Relaxed structures: Fm-3m Cu(100) on Fm-3m PrN(100)

2 cells of Cu(100) on 1 of PrN(100), with [010] along [011]; the film is strained by +3.1% and +3.1% in the plane and −4.6% along its normal. The learned potential PET-MAD placed the film on the substrate, for up to three pairs of terminations. DFT then relaxed up to 6 Å on each side of the interface, with the rest of the substrate held and the rest of the film rigid, and the same atoms of each slab alone.

The interface (Cu14N9Pr9), relaxed in r2SCAN+rVV10:
32
Lattice="3.6786 0 0 0 3.6786 0 0 0 48" pbc="T T F"
Pr 0.002 0.002 7.354
N 1.835 1.831 7.463
N 3.676 0.002 9.829
Pr 1.841 1.839 9.92
Pr 0 0 12.552
N 1.839 1.839 12.552
N 0 0 15.154
Pr 1.839 1.839 15.154
Pr 0 0 17.755
N 1.839 1.839 17.755
N 0 0 20.356
Pr 1.839 1.839 20.356
Pr 0 0 22.957
N 1.839 1.839 22.957
Pr 1.84 1.84 25.547
N 0.001 0.001 25.593
Pr 0.001 0 28.069
N 1.843 1.842 28.111
Cu 1.845 1.844 30.136
Cu 0.012 0.008 30.751
Cu 1.851 0.007 32.197
Cu 0.011 1.848 32.197
Cu 0.013 0.008 33.883
Cu 1.851 1.847 33.888
Cu 1.852 0.008 35.559
Cu 0.013 1.848 35.559
Cu 0.011 0.008 37.23
Cu 1.851 1.848 37.23
Cu 1.849 0.007 38.935
Cu 0.01 1.847 38.935
Cu 0.009 0.007 40.574
Cu 1.849 1.846 40.574

The strained slab of Fm-3m Cu(100) alone (Cu14), relaxed in r2SCAN+rVV10:
14
Lattice="3.6786 0 0 0 3.6786 0 0 0 23.04" pbc="T T F"
Cu 0.015 0.011 6.504
Cu 1.854 1.85 6.504
Cu 1.854 0.011 8.145
Cu 0.015 1.85 8.147
Cu 1.855 1.851 9.85
Cu 0.017 0.011 9.85
Cu 1.856 0.011 11.521
Cu 0.016 1.85 11.521
Cu 0.015 0.011 13.191
Cu 1.855 1.851 13.191
Cu 1.853 0.01 14.897
Cu 0.014 1.85 14.897
Cu 0.013 0.01 16.536
Cu 1.852 1.849 16.536
